Relaxed surfaces of Li2PtIn (F-43m)

Miller indices refer to the conventional cell with roughly a = 6.3 Å. A slab's termination, or an adsorbate's site, needn't be the most stable one. Unless it was free, the lattice is the bulk crystal's, which may come from another functional.

A (111) slab (4 In, 8 Li and 4 Pt atoms), relaxed in PBEsol with the first 6 atoms held:
16
Lattice="4.4497 0 0 -2.2248 3.8535 0 0 0 27.9643" pbc="T T F"
In 2.225 1.285 11.711
Pt 0 0 12.62
Li 0 2.569 13.528
Li 2.225 1.285 14.436
In 0 0 15.345
Pt 0 2.569 16.253
Li 0 0 7.258
In 0 2.569 8.227
Pt 2.225 1.285 8.971
Li 0 0 9.96
Li 0 2.569 10.933
Li 2.225 1.285 17.083
Li 0 0 18.047
In 0 2.569 19.035
Pt 2.225 1.285 19.615
Li 0 0 20.722

A (111) slab (8 In, 16 Li and 8 Pt atoms), relaxed in PBEsol with the first 14 atoms held:
32
Lattice="4.4497 0 0 0 7.7071 0 0 0 28.8726" pbc="T T F"
In 2.225 1.285 11.711
In 0 5.138 11.711
Pt 0 0 12.62
Pt 2.225 3.854 12.62
Li 0 2.569 13.528
Li 2.225 6.423 13.528
Li 2.225 1.285 14.436
Li 0 5.138 14.436
In 0 0 15.345
In 2.225 3.854 15.345
Pt 0 2.569 16.253
Pt 2.225 6.423 16.253
Li 2.225 1.285 17.161
Li 0 5.138 17.161
Li 0 0.03 7.282
In 2.225 6.267 8.066
In 0 2.661 8.153
Pt 2.225 1.189 8.943
Pt 0 5.185 9.038
Li 2.225 3.801 9.801
Li 0 0.029 9.95
Li 2.225 6.411 10.825
Li 0 2.583 10.898
Li 2.225 3.776 18.028
Li 0 0.063 18.071
In 2.225 6.342 18.934
In 0 2.656 19.1
Pt 2.225 1.216 19.662
Pt 0 5.234 19.961
Li 0 0.231 20.731
Li 2.225 3.6 20.785
Li 2.225 6.272 21.559

A (110) slab (7 In, 14 Li and 7 Pt atoms), relaxed in PBEsol:
28
Lattice="4.4497 0 0 0 6.2928 0 0 0 27.6891" pbc="T T F"
In 2.225 4.638 7.043
Li 2.225 1.717 7.054
Li 0 6.232 7.265
Pt 0 3.237 7.446
Pt 2.225 6.271 9.246
Li 2.225 3.132 9.363
In 0 1.522 9.475
Li 0 4.722 9.503
Li 2.225 1.555 11.597
In 2.225 4.741 11.566
Pt 0 3.154 11.651
Li 0 6.268 11.697
In 0 1.575 13.845
Li 2.225 3.188 13.845
Li 0 4.711 13.845
Pt 2.225 6.271 13.845
Pt 0 3.154 16.038
Li 0 6.268 15.992
Li 2.225 1.555 16.092
In 2.225 4.741 16.123
In 0 1.522 18.215
Li 0 4.722 18.186
Li 2.225 3.132 18.326
Pt 2.225 6.271 18.443
Pt 0 3.237 20.243
Li 0 6.232 20.424
Li 2.225 1.717 20.635
In 2.225 4.638 20.646

A (331) slab (8 In, 16 Li and 8 Pt atoms), relaxed in PBEsol with the first 12 atoms held:
32
Lattice="4.4497 0 0 2.2248 9.6979 0 0 0 25.5284" pbc="T T F"
Pt 4.45 4.083 10.779
Li 2.225 2.552 11.14
Li 4.45 1.021 11.501
In 4.45 9.187 11.862
Pt 2.225 7.656 12.223
Li 4.45 6.125 12.584
Li 2.225 4.594 12.945
In 4.45 3.062 13.306
Pt 2.225 1.531 13.667
Li 0 0 14.027
Li 4.45 8.167 14.388
In 2.225 6.635 14.749
Li 4.45 0.02 7.23
In 4.45 8.125 7.532
Pt 2.225 6.817 8.122
Li 4.45 5.265 8.177
Li 2.225 3.58 8.562
In 4.45 2.056 9.004
Pt 2.225 0.539 9.277
Li 2.225 8.726 9.791
Li 4.45 7.141 10.113
In 2.225 5.594 10.466
Pt 4.45 5.132 15.185
Li 2.225 3.605 15.388
Li 4.45 2.071 15.828
In 2.225 0.495 16.268
Pt 2.225 8.724 16.381
Li 4.45 7.35 17.004
Li 2.225 5.644 17.278
Pt 2.225 2.699 17.708
In 4.45 4.105 17.736
Li 4.45 1.028 18.328

A (221) slab (10 In, 20 Li and 10 Pt atoms), relaxed in PBEsol with the first 16 atoms held:
40
Lattice="4.4497 0 0 0 13.3491 0 0 0 25.3524" pbc="T T F"
Li 2.225 2.966 10.841
In 0 9.641 10.841
Li 0 1.483 11.365
Pt 2.225 8.158 11.365
In 2.225 0 11.89
Li 0 6.675 11.89
Li 2.225 5.191 12.414
Pt 0 11.866 12.414
In 0 3.708 12.938
Li 2.225 10.383 12.938
Pt 2.225 2.225 13.463
Li 0 8.899 13.463
Li 0 0.742 13.987
In 2.225 7.416 13.987
Pt 0 5.933 14.512
Li 2.225 12.607 14.512
Li 0 0.036 7.225
In 2.225 11.844 7.664
Li 2.225 3.728 8.196
Pt 0 10.614 8.388
Li 2.225 9.059 8.672
In 0 2.232 8.791
Pt 2.225 0.762 9.214
Li 0 7.393 9.234
In 2.225 5.931 9.835
Li 0 12.654 9.884
Pt 0 4.474 10.266
Li 2.225 11.145 10.349
Li 2.225 4.479 14.94
In 0 11.097 15.133
Pt 2.225 9.653 15.393
Li 0 2.99 15.549
Li 0 8.353 16.13
In 2.225 1.487 16.182
Pt 0 0.076 16.392
Li 2.225 6.753 16.615
Li 2.225 11.862 17.138
In 0 5.258 17.192
Pt 2.225 3.854 17.34
Li 0 2.29 18.142
